Relaxed structures from a DFT study of interstitial H in amorphous In-Ga-Zn oxide (In:Ga:Zn = 2:2:1)

They can include metastable forms and reference structures, such as a clean host or a free molecule. Learned potentials proposed many of the starting structures, and made any amorphous part.

A periodic cell (Ga28HIn28O98Zn14, charge -1), relaxed in HSE06:
169
Lattice="13.0333 0 0 0 13.0333 0 0 0 13.0333" pbc="T T T"
O 0.596 0.266 0.142
O 11.296 2.436 0.125
O 1.964 6.387 0.322
O 7.999 11.223 0.313
In 7.144 2.645 0.351
In 11.743 12.299 0.445
Ga 4.54 0.212 0.468
O 10.571 5.464 0.543
O 5.174 9.669 0.473
O 2.289 3.409 0.632
O 2.096 9.053 0.652
Zn 3.311 10.524 0.701
O 6.381 0.785 0.847
Zn 12.723 9.4 0.93
Ga 6.563 10.668 1.309
In 8.585 5.829 1.371
O 3.351 1.148 1.62
Ga 3.315 6.44 1.643
O 12.022 7.687 1.649
H 1.83 8.842 1.58
O 4.239 4.783 1.826
In 5.439 7.887 1.789
O 12.802 11.048 1.833
Ga 11.415 2.077 1.941
O 7.577 3.905 1.918
O 10.674 0.338 1.958
Ga 3.459 3.033 2.021
O 5.29 11.867 1.974
In 1.454 0.292 2.123
O 0.193 2.045 2.278
O 7.151 9.201 2.286
O 6.721 6.301 2.376
O 2.572 11.42 2.41
Ga 5.892 4.635 2.687
O 5.319 2.566 2.822
O 10.386 3.269 2.871
O 12.753 5.078 2.855
Ga 0.266 6.926 2.95
In 6.34 0.508 2.954
O 9.716 6.28 3.028
O 1.112 8.882 3.035
O 2.109 6.455 3.114
O 8.052 11.669 3.167
Ga 10.993 4.971 3.284
Zn 10.706 7.907 3.346
Ga 1.009 10.74 3.295
Ga 9.429 12.88 3.276
O 8.215 1.224 3.385
Zn 8.531 3.069 3.447
O 2.67 3.306 3.737
O 4.557 9.209 3.732
Ga 8.157 9.908 3.693
Zn 0.541 3.445 3.848
O 9.965 9.573 3.845
In 4.09 11.261 3.841
O 0.679 12.491 3.924
Zn 2.674 8.465 4.087
O 5.239 4.711 4.487
O 12.279 7.416 4.455
Zn 4.45 2.752 4.582
O 5.316 12.738 4.568
In 2.866 5.265 4.692
O 10.514 12.604 4.769
Zn 12.394 0.372 4.912
O 2.297 10.404 4.954
O 12.545 2.277 5.052
O 8 3.934 5.106
Zn 10.955 10.632 5.114
O 10.888 4.944 5.166
In 5.574 8.152 5.182
O 7.29 9.445 5.26
O 3.387 7.228 5.426
O 0.823 4.905 5.501
Ga 6.556 4.873 5.796
O 6.664 6.68 6.037
Ga 9.517 4.247 6.088
In 12.311 6.211 6.099
O 5.029 2.12 6.227
O 12.634 10.209 6.225
In 5.846 0.273 6.519
O 3.142 4.437 6.56
Ga 1.411 10.587 6.565
O 7.854 0.732 6.766
Ga 12.049 2.422 6.788
O 9.852 10.864 6.825
In 9.791 12.963 6.88
O 11.814 0.55 7.026
O 4.258 12.015 7.037
In 8.288 9.378 7.094
O 10.311 2.963 7.198
O 10.081 8.231 7.158
O 5.019 8.503 7.177
Ga 1.433 4.595 7.3
In 2.903 7.623 7.418
O 8.798 5.205 7.457
O 1.372 12.155 7.486
O 5.96 4.634 7.562
O 1.096 6.486 7.688
In 4.093 3.114 7.775
O 0.158 3.304 7.912
O 2.435 9.608 7.907
In 11.399 9.726 7.854
O 11.446 5.968 7.987
In 4.961 10.355 7.993
Ga 9.572 6.753 8.143
Ga 2.939 12.869 8.082
O 2.732 1.609 8.235
In 6.066 6.8 8.157
O 7.057 10.662 8.162
Zn 12.796 12.699 8.522
Ga 7.744 1.145 8.63
O 7.871 7.771 8.553
O 5.99 0.585 8.755
O 9.362 0.384 8.94
O 4.042 6.668 8.872
In 9.768 3.973 9.024
O 2.291 4.222 9.023
O 7.931 2.914 9.198
Ga 6.529 4.056 9.252
O 12.28 8.626 9.347
O 11.668 11.271 9.264
In 12.741 6.643 9.529
In 1.231 2.469 9.606
O 5.003 3.16 9.607
O 3.525 12.187 9.744
O 9.575 5.952 9.846
Ga 2.942 5.689 9.936
O 5.262 9.882 9.94
Zn 2.594 10.088 9.915
O 0.401 0.655 9.999
Ga 7.197 10.372 10.052
Zn 10.091 12.105 10.119
O 6.497 5.679 10.165
O 9.066 10.486 10.343
Ga 5.208 12.88 10.299
O 1.495 6.572 10.644
O 10.62 3.086 10.662
In 12.397 10.002 10.887
O 1.173 10.918 10.886
O 6.679 11.972 10.926
In 8.352 7.038 11.037
O 3.053 8.716 11.187
O 2.33 1.839 11.342
O 7.282 8.83 11.336
In 4.123 2.825 11.436
O 11.885 6.16 11.37
In 1.845 12.799 11.372
O 3.471 4.841 11.475
In 5.09 8.716 11.618
O 0.489 3.8 11.745
O 5.005 0.971 11.752
Ga 10.211 1.689 11.81
O 10.672 12.986 11.774
Ga 5.978 5.484 12.027
In 11.512 4.303 12.131
Ga 1.718 7.857 12.144
O 8.424 1.594 12.212
O 12.943 8.411 12.253
In 9.173 9.88 12.327
O 5.728 3.727 12.446
Zn 7.573 12.872 12.398
Ga 1.893 4.776 12.486
O 7.767 5.691 12.525
O 9.728 7.92 12.512
O 11.218 10.454 12.602
O 5.183 6.957 12.663
O 3.398 12.075 12.664
Zn 0.89 2.219 12.938
Ga 11.377 7.101 12.915

A periodic cell (Ga28In28O98Zn14), relaxed in r2SCAN:
168
Lattice="13.0333 0 0 0 13.0333 0 0 0 13.0333" pbc="T T T"
Zn 0.772 2.279 0.031
O 0.568 0.307 0.112
O 11.323 2.541 0.131
O 1.76 6.358 0.227
O 10.621 5.542 0.348
O 8.126 11.366 0.269
O 5.38 9.72 0.394
In 11.716 12.344 0.432
Ga 4.497 0.046 0.488
O 2.471 3.368 0.515
Zn 3.332 10.189 0.732
In 6.912 2.627 0.775
O 6.328 0.649 0.909
Zn 12.795 9.382 1.146
Ga 6.712 10.731 1.225
In 8.79 5.816 1.252
O 3.352 1.069 1.617
Ga 3.063 6.439 1.552
O 11.895 7.686 1.605
O 3.478 8.197 1.784
O 12.832 11.145 1.819
Ga 11.425 2.183 1.946
O 4.155 4.999 1.927
In 5.572 8.157 1.855
O 10.735 0.424 1.976
Ga 3.516 3.017 1.986
O 7.47 4.268 2.038
O 5.32 11.73 2.002
In 1.458 0.21 2.073
O 0.241 2.122 2.166
O 7.415 9.28 2.176
O 2.587 11.256 2.286
O 5.342 2.728 2.592
O 10.296 3.359 2.799
Ga 5.785 4.871 2.842
O 12.677 5.065 2.797
Ga 0.195 6.936 2.904
O 0.959 8.856 2.86
In 6.459 0.239 2.997
O 9.658 6.301 3.018
O 8.21 1.331 3.141
O 1.974 6.344 3.074
O 6.217 6.679 3.113
Zn 10.654 7.954 3.295
Ga 1.034 10.693 3.285
O 8.077 11.755 3.265
Ga 9.477 12.989 3.261
Zn 8.47 3.177 3.448
Ga 10.961 5.002 3.354
O 2.723 3.216 3.696
Zn 2.783 8.391 3.721
Ga 8.228 9.943 3.719
Zn 0.524 3.457 3.809
O 4.828 9.256 3.76
O 10.05 9.672 3.767
In 4.084 11.184 3.813
O 0.776 12.489 3.923
O 12.192 7.387 4.405
Zn 4.52 2.603 4.487
O 5.217 4.539 4.609
In 2.899 5.182 4.624
O 5.217 12.772 4.558
O 2.275 10.307 4.798
O 10.521 12.639 4.756
Zn 12.443 0.328 4.881
O 12.458 2.26 4.933
In 5.756 7.877 5.02
Zn 10.99 10.645 5.119
O 7.998 3.796 5.19
O 10.866 4.935 5.206
O 3.499 7.157 5.17
O 7.416 9.317 5.239
O 0.829 4.822 5.415
Ga 6.551 4.702 5.902
Ga 9.519 4.189 6.13
In 12.357 6.214 6.06
O 6.816 6.492 6.116
O 5.068 2.086 6.187
O 12.625 10.196 6.202
In 5.806 0.196 6.545
Ga 1.448 10.493 6.472
O 3.162 4.5 6.597
O 7.83 0.675 6.731
Ga 12.041 2.386 6.707
O 9.814 10.857 6.821
In 9.815 12.976 6.857
O 11.874 0.508 6.956
O 5.154 8.35 7.062
O 4.256 11.945 7.092
O 10.289 2.854 7.189
Ga 1.417 4.557 7.241
In 3.009 7.487 7.186
O 10.062 8.217 7.216
In 8.25 9.338 7.152
O 1.397 12.068 7.428
O 8.84 5.145 7.528
O 1.096 6.482 7.532
O 2.559 9.471 7.574
In 4.12 3.08 7.748
O 5.958 4.501 7.667
O 0.138 3.276 7.829
In 11.377 9.754 7.867
O 11.495 5.96 7.96
In 4.697 10.12 7.985
O 2.687 1.608 8.124
In 6.133 6.722 8.145
Ga 2.917 12.844 8.068
Ga 9.668 6.689 8.193
O 6.86 10.475 8.262
Zn 12.855 12.663 8.449
Ga 7.745 1.147 8.586
O 5.979 0.65 8.748
O 7.939 7.658 8.698
O 4.103 6.636 8.795
O 9.369 0.404 8.908
In 9.729 3.882 9.043
O 2.153 4.288 9.037
O 7.884 2.869 9.287
O 11.688 11.314 9.273
Ga 6.454 3.983 9.411
In 12.85 6.698 9.398
O 12.235 8.647 9.385
In 1.216 2.454 9.544
O 4.877 3.145 9.693
O 3.503 12.372 9.802
Ga 3.007 5.681 9.858
O 9.692 5.87 9.932
O 0.341 0.659 9.951
O 4.707 9.776 10.031
Ga 7.252 10.462 10.07
Zn 10.162 12.209 10.135
O 6.47 5.636 10.292
O 9.095 10.573 10.3
Ga 5.195 13.002 10.297
O 1.71 6.92 10.374
O 10.595 3.033 10.677
Zn 3.054 10.472 10.729
In 8.348 7.097 10.908
In 12.484 10.056 10.88
O 1.247 10.977 10.864
O 6.611 11.987 10.94
O 7.2 8.905 11.219
O 2.299 1.883 11.292
O 12.211 6.24 11.359
In 1.784 12.902 11.382
O 3.462 4.928 11.463
In 4.081 2.838 11.594
O 0.494 3.769 11.746
In 5.128 8.601 11.679
O 4.968 0.962 11.84
O 10.502 0.031 11.852
Ga 10.082 1.787 11.971
In 11.538 4.37 11.965
Ga 1.645 7.767 12.01
O 3.004 8.98 12.133
Ga 5.951 5.506 12.156
O 9.818 7.997 12.284
In 9.263 9.97 12.29
Ga 1.89 4.725 12.438
O 0.027 8.55 12.387
Zn 7.552 13.01 12.377
O 8.318 1.782 12.477
O 5.72 3.753 12.574
O 7.675 6.045 12.632
O 11.274 10.519 12.555
O 3.379 11.878 12.637
Ga 11.449 7.198 12.804
O 5.07 6.918 12.894
